Relaxed crystal structures

Rb2NaLaSb2 (P-4m2), relaxed in r2SCAN:
{"group": "P-4m2", "cell": {"a": 5.341, "c": 8.631}, "sites": [["La", "1a", 0, 0, 0], ["Na", "1b", 0.5, 0.5, 0], ["Sb", "2g", 0, 0.5, 0.2015], ["Rb", "2g", 0, 0.5, 0.6367]]}

Rb2NaLaSb2 (Ibam), relaxed in r2SCAN:
{"group": "Ibam", "cell": {"a": 7.735, "b": 16.872, "c": 7.813}, "sites": [["La", "4a", 0, 0, 0.25], ["Na", "4b", 0.5, 0, 0.25], ["Sb", "8j", 0.2386, 0.1003, 0], ["Rb", "8j", 0.2069, 0.3202, 0]]}

K2NaLaSb2 (P-4m2), relaxed in r2SCAN:
{"group": "P-4m2", "cell": {"a": 5.257, "c": 8.447}, "sites": [["La", "1a", 0, 0, 0], ["Na", "1b", 0.5, 0.5, 0], ["Sb", "2g", 0, 0.5, 0.2113], ["K", "2g", 0, 0.5, 0.6335]]}

Cs2NaLaSb2 (P-4m2), relaxed in r2SCAN:
{"group": "P-4m2", "cell": {"a": 5.423, "c": 8.894}, "sites": [["La", "1a", 0, 0, 0], ["Na", "1b", 0.5, 0.5, 0], ["Sb", "2g", 0, 0.5, 0.1904], ["Cs", "2g", 0, 0.5, 0.6373]]}

Cs2LiLaSb2 (P-4m2), relaxed in r2SCAN:
{"group": "P-4m2", "cell": {"a": 5.313, "c": 8.89}, "sites": [["La", "1a", 0, 0, 0], ["Li", "1b", 0.5, 0.5, 0], ["Sb", "2g", 0, 0.5, 0.1876], ["Cs", "2g", 0, 0.5, 0.6395]]}

Cs2LiLaSb2 (Ibam), relaxed in r2SCAN:
{"group": "Ibam", "cell": {"a": 7.654, "b": 17.219, "c": 7.8}, "sites": [["La", "4a", 0, 0, 0.25], ["Li", "4b", 0.5, 0, 0.25], ["Sb", "8j", 0.2552, 0.0903, 0], ["Cs", "8j", 0.2156, 0.3215, 0]]}

Cs2NaLaSb2 (Ibam), relaxed in r2SCAN:
{"group": "Ibam", "cell": {"a": 7.835, "b": 17.454, "c": 7.925}, "sites": [["La", "4a", 0, 0, 0.25], ["Na", "4b", 0.5, 0, 0.25], ["Sb", "8j", 0.2365, 0.0953, 0], ["Cs", "8j", 0.2124, 0.3206, 0]]}
